Relaxed structures from a DFT study of an adlayer of EtCp on Ni(111)

They can include metastable forms and reference structures, such as a clean host or a free molecule. Learned potentials proposed many of the starting structures, and made any amorphous part.

A slab (C35H45Ni100, net moment 59.6 μB), relaxed in rev-vdW-DF2 with the first 50 atoms held:
180
Lattice="12.3637 0 0 -6.1818 10.7072 0 0 0 25" pbc="T T F"
Ni 0 0 6
Ni 2.473 0 6
Ni 4.946 0 6
Ni 7.418 0 6
Ni 9.891 0 6
Ni -1.236 2.141 6
Ni 1.236 2.141 6
Ni 3.709 2.141 6
Ni 6.182 2.141 6
Ni 8.655 2.141 6
Ni -2.473 4.283 6
Ni 0 4.283 6
Ni 2.473 4.283 6
Ni 4.946 4.283 6
Ni 7.418 4.283 6
Ni -3.709 6.424 6
Ni -1.236 6.424 6
Ni 1.236 6.424 6
Ni 3.709 6.424 6
Ni 6.182 6.424 6
Ni -4.946 8.566 6
Ni -2.473 8.566 6
Ni 0 8.566 6
Ni 2.473 8.566 6
Ni 4.946 8.566 6
Ni 0 1.428 8.019
Ni 2.473 1.428 8.019
Ni 4.946 1.428 8.019
Ni 7.418 1.428 8.019
Ni 9.891 1.428 8.019
Ni -1.236 3.569 8.019
Ni 1.236 3.569 8.019
Ni 3.709 3.569 8.019
Ni 6.182 3.569 8.019
Ni 8.655 3.569 8.019
Ni -2.473 5.71 8.019
Ni 0 5.71 8.019
Ni 2.473 5.71 8.019
Ni 4.946 5.71 8.019
Ni 7.418 5.71 8.019
Ni -3.709 7.852 8.019
Ni -1.236 7.852 8.019
Ni 1.236 7.852 8.019
Ni 3.709 7.852 8.019
Ni 6.182 7.852 8.019
Ni -4.946 9.993 8.019
Ni -2.473 9.993 8.019
Ni 0 9.993 8.019
Ni 2.473 9.993 8.019
Ni 4.946 9.993 8.019
Ni 1.239 0.703 10.03
Ni 3.698 0.713 10.04
Ni 8.639 0.692 10.049
Ni 11.117 0.699 10.014
Ni 9.884 2.848 9.99
Ni 0.001 2.863 10.014
Ni 2.473 2.877 10.018
Ni 4.948 2.88 10.034
Ni 7.412 2.867 10.019
Ni -1.216 4.995 10.034
Ni 1.23 5.006 10.043
Ni 6.178 5.014 10.048
Ni 8.645 5 10.019
Ni 0 7.138 10.046
Ni 2.472 7.134 10.014
Ni -3.698 9.278 10.044
Ni -1.249 9.284 10.027
Ni 1.22 9.306 10.042
Ni 3.718 9.27 10.016
Ni 6.175 0.705 10.068
Ni 3.714 4.992 10.064
Ni -2.467 7.113 10.055
Ni 7.419 7.149 10.06
Ni 4.952 7.157 10.052
Ni 6.186 9.263 10.055
Ni -0.01 0.026 12.004
Ni 1.224 2.13 11.971
Ni 6.169 2.147 11.979
Ni 8.681 2.12 11.967
Ni 11.118 2.115 11.962
Ni 3.7 2.177 11.982
Ni 9.907 4.239 11.955
Ni 8.653 6.367 12.037
Ni 3.717 6.459 11.986
Ni 0.012 8.603 11.996
Ni 2.451 8.59 11.953
Ni 3.686 10.687 12.043
Ni 4.908 0.022 12.101
Ni 2.439 0.054 12.136
Ni -0.032 4.199 12.137
Ni 7.466 4.237 12.086
Ni 2.44 4.284 12.075
Ni -1.195 6.352 12.13
Ni 1.274 6.484 12.083
Ni 6.156 6.503 12.095
Ni -2.427 8.482 12.05
Ni -4.922 8.621 12.079
Ni 4.956 4.276 12.18
Ni 4.906 8.631 12.183
Ni 7.411 0.04 12.3
H 3.38 10.343 13.779
C 1.115 4.328 13.938
C 7.741 5.356 13.935
C 1.779 5.636 13.92
C -3.002 8.392 13.949
C -1.718 9.051 13.921
C -4.035 9.423 13.948
C 4.273 9.648 13.915
H 6.545 1.297 14.009
C 7.039 4.089 14.01
C 5.435 5.784 13.99
C -0.557 6.002 14.039
C 6.734 6.421 13.986
C 0.756 6.657 14.011
C -1.934 10.494 13.982
C 2.8 0.013 14.086
C 5.592 4.335 14.097
C -0.318 4.552 14.091
H 9.094 2.178 14.181
C 7.404 0.649 14.288
H 11.937 0.578 14.331
H 2.781 5.776 14.315
H -0.798 8.584 14.259
H 1.58 3.447 14.377
H 8.746 5.457 14.354
H 4.571 6.32 14.373
H -3.168 7.4 14.36
H 0.947 7.651 14.423
H -5.022 9.274 14.386
H 7.481 3.219 14.491
H 6.895 7.39 14.455
H 4.925 0.426 14.551
H -1.378 6.426 14.629
H 3.021 7.9 14.624
C 5.343 10.328 14.649
H 2.755 2.039 14.736
H -1.029 2.607 14.689
C 8.581 1.404 14.758
H 4.743 2.48 14.759
H -2.227 3.894 14.823
C 3.888 8.531 14.797
H 1.215 1.205 14.938
C 2.302 1.082 15.026
C -1.159 3.665 14.971
C 4.789 3.527 15.092
H 3.751 3.896 15.112
C 0.951 10.419 15.39
H 0.105 9.744 15.471
C 5.608 9.639 15.807
C 4.707 8.513 15.906
C 8.966 0.942 15.987
H 3.416 5.945 16.335
C 1.869 10.605 16.395
C 2.68 0.769 16.483
H 6.361 3.049 16.537
C 5.397 3.58 16.504
C -0.791 3.862 16.452
H 3.773 0.757 16.616
H 9.828 1.276 16.563
H 0.253 3.568 16.64
H 6.337 9.913 16.571
H -0.902 4.916 16.749
H 5.568 4.618 16.826
H -3.884 10.491 16.79
H 5.61 6.929 17.022
H -1.441 3.256 17.101
C 4.699 7.56 17.066
H 2.263 1.527 17.165
H 4.724 3.104 17.233
C 3.468 6.66 17.169
H 2.541 7.25 17.157
H 1.186 9.099 17.746
C 1.867 9.967 17.748
H 4.806 8.143 17.999
H 2.876 9.583 17.979
H 3.49 6.071 18.098
H 6.607 0.616 18.665
C 7.625 0.242 18.85
H 8.298 1.113 18.88
H 1.462 10.471 19.841

A slab (C35H45Ni100, net moment 61.7 μB), relaxed in rev-vdW-DF2 with the first 50 atoms held:
180
Lattice="12.3637 0 0 -6.1818 10.7072 0 0 0 25" pbc="T T F"
Ni 0 0 6
Ni 2.473 0 6
Ni 4.946 0 6
Ni 7.418 0 6
Ni 9.891 0 6
Ni -1.236 2.141 6
Ni 1.236 2.141 6
Ni 3.709 2.141 6
Ni 6.182 2.141 6
Ni 8.655 2.141 6
Ni -2.473 4.283 6
Ni 0 4.283 6
Ni 2.473 4.283 6
Ni 4.946 4.283 6
Ni 7.418 4.283 6
Ni -3.709 6.424 6
Ni -1.236 6.424 6
Ni 1.236 6.424 6
Ni 3.709 6.424 6
Ni 6.182 6.424 6
Ni -4.946 8.566 6
Ni -2.473 8.566 6
Ni 0 8.566 6
Ni 2.473 8.566 6
Ni 4.946 8.566 6
Ni 0 1.428 8.019
Ni 2.473 1.428 8.019
Ni 4.946 1.428 8.019
Ni 7.418 1.428 8.019
Ni 9.891 1.428 8.019
Ni -1.236 3.569 8.019
Ni 1.236 3.569 8.019
Ni 3.709 3.569 8.019
Ni 6.182 3.569 8.019
Ni 8.655 3.569 8.019
Ni -2.473 5.71 8.019
Ni 0 5.71 8.019
Ni 2.473 5.71 8.019
Ni 4.946 5.71 8.019
Ni 7.418 5.71 8.019
Ni -3.709 7.852 8.019
Ni -1.236 7.852 8.019
Ni 1.236 7.852 8.019
Ni 3.709 7.852 8.019
Ni 6.182 7.852 8.019
Ni -4.946 9.993 8.019
Ni -2.473 9.993 8.019
Ni 0 9.993 8.019
Ni 2.473 9.993 8.019
Ni 4.946 9.993 8.019
Ni 1.215 0.701 10.03
Ni 3.709 0.737 10.03
Ni 6.189 0.706 10.022
Ni 11.136 0.709 10.022
Ni 2.48 2.847 10.017
Ni 7.427 2.85 10.024
Ni 9.868 2.842 10.031
Ni -0.001 2.88 10.031
Ni -1.228 4.988 10.022
Ni 3.721 4.995 10.016
Ni 6.163 4.984 10.03
Ni 8.655 5.021 10.031
Ni 0.009 7.134 10.024
Ni 2.451 7.127 10.03
Ni 7.428 7.131 10.021
Ni 4.947 7.164 10.029
Ni -3.698 9.275 10.021
Ni -1.257 9.266 10.032
Ni 1.236 9.305 10.034
Ni 3.717 9.272 10.022
Ni 8.649 0.717 10.084
Ni 4.941 2.857 10.076
Ni 1.231 5.001 10.073
Ni -2.474 7.139 10.083
Ni 6.18 9.282 10.079
Ni 2.481 0.015 11.967
Ni 1.227 2.124 11.965
Ni 6.208 2.12 11.995
Ni -1.231 2.156 11.967
Ni 2.503 4.272 11.976
Ni 7.428 4.298 11.969
Ni 9.883 4.264 11.969
Ni -1.202 6.399 11.998
Ni 3.721 6.444 11.963
Ni 6.177 6.408 11.966
Ni -4.911 8.549 11.992
Ni 0.009 8.579 11.971
Ni 2.464 8.551 11.968
Ni -1.246 10.689 11.968
Ni 3.735 10.689 11.994
Ni 0.043 0.016 12.178
Ni 3.723 2.096 12.169
Ni 8.694 2.159 12.188
Ni 0.023 4.238 12.174
Ni 4.993 4.294 12.165
Ni 1.284 6.44 12.177
Ni 8.677 6.379 12.176
Ni 4.969 8.523 12.173
Ni -2.425 8.577 12.181
Ni 1.249 10.667 12.187
C 7.126 1.561 13.744
C 3.465 3.719 13.681
H 2.482 4.301 13.716
C -0.244 5.803 13.73
C -3.945 8.001 13.724
C 4.692 10.121 13.721
H 6.129 2.105 13.767
H -1.243 6.344 13.765
H -4.935 8.56 13.755
H 3.693 10.666 13.753
C 12.014 0.13 14.295
C 7.16 0.22 14.321
H 2.506 1.785 14.326
C 8.275 2.281 14.295
C 3.421 2.38 14.269
C 4.611 4.399 14.286
C -0.21 4.461 14.313
H 4.696 5.487 14.343
H 7.53 6.024 14.347
C 0.897 6.527 14.295
C 8.424 6.651 14.288
H 3.841 8.128 14.35
C -2.795 8.697 14.302
C 4.72 8.774 14.292
H -0.304 1.22 14.358
H 8.314 3.371 14.361
H -1.082 3.805 14.367
H 0.936 7.617 14.357
H -2.726 9.786 14.372
H 0.107 10.268 14.372
C 8.892 1.413 15.246
C 8.226 0.185 15.278
C 4.416 2.327 15.299
C 5.137 3.524 15.283
C 0.84 4.434 15.287
C 1.504 5.665 15.256
C -2.893 6.594 15.266
C -2.209 7.812 15.255
C 5.766 8.74 15.271
C 6.432 9.968 15.254
H 9.731 4.507 15.65
H 5.993 6.655 15.69
H 2.272 8.803 15.657
H 1.016 2.351 15.763
H 5.031 0.354 15.885
H 9.76 1.663 15.86
H 2.359 5.922 15.885
H -1.351 8.046 15.889
H -5.078 10.22 15.887
H 5.957 3.774 15.957
C -2.65 5.457 16.21
C 6.02 7.616 16.229
C 2.337 9.755 16.208
C 4.511 1.228 16.314
C 1.091 3.327 16.269
H 3.485 0.877 16.534
H 2.122 3.405 16.648
H 7.037 7.715 16.638
H 3.376 9.84 16.564
H -1.651 5.57 16.66
H 7.653 5.186 16.9
H 3.983 7.402 17.004
H -0.929 3.199 17.107
H 0.342 9.576 17.092
C 8.659 5.34 17.32
H 6.257 1.911 17.43
C 0.107 3.336 17.45
C 5.006 7.551 17.381
C 1.39 9.682 17.413
C 5.204 1.646 17.611
H 8.629 6.251 17.937
H 0.157 4.288 17.999
H 8.883 4.487 17.978
H 5.015 8.48 17.97
H 1.637 8.815 18.045
H 1.462 10.589 18.029
H 4.706 2.521 18.057
H 5.242 6.714 18.055
H 0.341 2.521 18.152
H 5.187 0.83 18.346

A slab (C35H45Ni100, net moment 59.6 μB), relaxed in rev-vdW-DF2 with the first 50 atoms held:
180
Lattice="12.3637 0 0 -6.1818 10.7072 0 0 0 25" pbc="T T F"
Ni 0 0 6
Ni 2.473 0 6
Ni 4.946 0 6
Ni 7.418 0 6
Ni 9.891 0 6
Ni -1.236 2.141 6
Ni 1.236 2.141 6
Ni 3.709 2.141 6
Ni 6.182 2.141 6
Ni 8.655 2.141 6
Ni -2.473 4.283 6
Ni 0 4.283 6
Ni 2.473 4.283 6
Ni 4.946 4.283 6
Ni 7.418 4.283 6
Ni -3.709 6.424 6
Ni -1.236 6.424 6
Ni 1.236 6.424 6
Ni 3.709 6.424 6
Ni 6.182 6.424 6
Ni -4.946 8.566 6
Ni -2.473 8.566 6
Ni 0 8.566 6
Ni 2.473 8.566 6
Ni 4.946 8.566 6
Ni 0 1.428 8.019
Ni 2.473 1.428 8.019
Ni 4.946 1.428 8.019
Ni 7.418 1.428 8.019
Ni 9.891 1.428 8.019
Ni -1.236 3.569 8.019
Ni 1.236 3.569 8.019
Ni 3.709 3.569 8.019
Ni 6.182 3.569 8.019
Ni 8.655 3.569 8.019
Ni -2.473 5.71 8.019
Ni 0 5.71 8.019
Ni 2.473 5.71 8.019
Ni 4.946 5.71 8.019
Ni 7.418 5.71 8.019
Ni -3.709 7.852 8.019
Ni -1.236 7.852 8.019
Ni 1.236 7.852 8.019
Ni 3.709 7.852 8.019
Ni 6.182 7.852 8.019
Ni -4.946 9.993 8.019
Ni -2.473 9.993 8.019
Ni 0 9.993 8.019
Ni 2.473 9.993 8.019
Ni 4.946 9.993 8.019
Ni 1.233 0.731 10.048
Ni 3.699 0.717 10.019
Ni 6.202 0.712 10.034
Ni 8.648 0.724 10.043
Ni 7.418 2.855 10.046
Ni 9.89 2.851 10.013
Ni -1.228 4.987 10.016
Ni 3.719 4.996 10.044
Ni 6.17 5.001 10.027
Ni 8.638 5.024 10.042
Ni -2.489 7.116 10.049
Ni -0.01 7.124 10.014
Ni 2.475 7.128 10.03
Ni 4.934 7.137 10.04
Ni -3.715 9.291 10.019
Ni -1.243 9.272 9.99
Ni 1.237 9.288 10.014
Ni 3.709 9.302 10.018
Ni 6.184 9.305 10.034
Ni 11.133 0.709 10.064
Ni 4.951 2.83 10.055
Ni 0.007 2.874 10.052
Ni 2.473 2.866 10.06
Ni 1.241 4.981 10.054
Ni 7.412 7.129 10.068
Ni 3.706 2.083 12.039
Ni -1.228 2.176 11.986
Ni 4.99 4.2 12.05
Ni 7.43 4.321 11.996
Ni 9.869 4.308 11.953
Ni -1.26 6.404 12.044
Ni 1.226 6.451 12.004
Ni -2.446 8.544 11.967
Ni -0.01 8.54 11.962
Ni 2.46 8.555 11.972
Ni 4.936 8.602 11.982
Ni 7.406 8.571 11.979
Ni -1.22 10.664 11.955
Ni 9.859 0.002 12.074
Ni 6.223 2.07 12.13
Ni 1.209 2.221 12.096
Ni 8.692 2.201 12.083
Ni 2.495 4.338 12.078
Ni 6.144 6.447 12.101
Ni 3.674 6.479 12.137
Ni 1.204 10.625 12.138
Ni -3.662 10.66 12.085
Ni -0.04 4.348 12.182
Ni -6.17 10.7 12.18
Ni -3.716 6.465 12.303
H -1.562 6.065 13.781
C 8.531 0.048 13.939
C 2.8 1.081 13.934
C 9.197 1.355 13.921
C 4.419 4.116 13.948
C 5.702 4.776 13.92
C 3.386 5.147 13.948
C -0.673 5.366 13.915
C 0.493 1.506 13.991
C 6.861 1.722 14.039
C 1.791 2.145 13.987
C 8.175 2.376 14.011
C 5.486 6.218 13.983
H 7.784 7.724 14.011
C -4.082 10.52 14.01
C 0.652 0.057 14.096
C 7.099 0.272 14.091
C 4.038 6.444 14.088
H -2.03 8.598 14.188
H 10.2 1.494 14.315
H 6.623 4.309 14.257
H 0.815 6.998 14.332
C -3.724 7.074 14.291
H 3.804 1.183 14.354
H -0.372 2.04 14.375
H 4.254 3.124 14.362
H 8.366 3.371 14.423
H 2.398 4.997 14.385
H 2.815 9.873 14.378
H 1.952 3.115 14.455
H -3.639 9.651 14.492
H 6.041 2.148 14.629
H -1.93 3.621 14.621
H 6.162 6.858 14.552
C 0.399 6.043 14.651
H 3.993 8.467 14.747
H 5.982 8.907 14.749
H 0.206 9.035 14.688
C -1.062 4.251 14.796
C -2.546 7.826 14.765
H -0.993 10.321 14.815
H 2.452 7.634 14.939
C 3.538 7.51 15.03
C 0.074 10.092 14.969
C 6.027 9.954 15.085
H 4.99 10.323 15.102
C 8.364 6.137 15.393
H 7.516 5.465 15.473
C 0.66 5.353 15.809
C -0.245 4.23 15.907
C -2.165 7.363 15.994
H 10.825 1.661 16.336
C -3.083 6.321 16.401
C 3.911 7.188 16.487
H -4.769 9.472 16.534
C -5.734 10.001 16.5
C 0.434 10.29 16.451
H 1.388 5.625 16.574
H 5.003 7.173 16.624
H -1.304 7.695 16.573
H 1.478 9.997 16.645
H 6.503 0.637 16.748
H 0.614 0.33 16.829
H 3.526 6.201 16.787
H 0.654 2.645 17.024
C -0.257 3.276 17.067
H -0.219 9.684 17.097
C 10.875 2.378 17.168
H 9.948 2.968 17.152
H 3.492 7.941 17.172
H 5.955 9.519 17.224
H 8.591 4.812 17.746
C -3.092 5.68 17.752
H -0.15 3.859 18
H -2.084 5.296 17.988
H 10.893 1.792 18.098
H 7.824 7.034 18.665
C -3.522 6.66 18.854
H -2.851 7.531 18.889
H -3.508 6.18 19.844
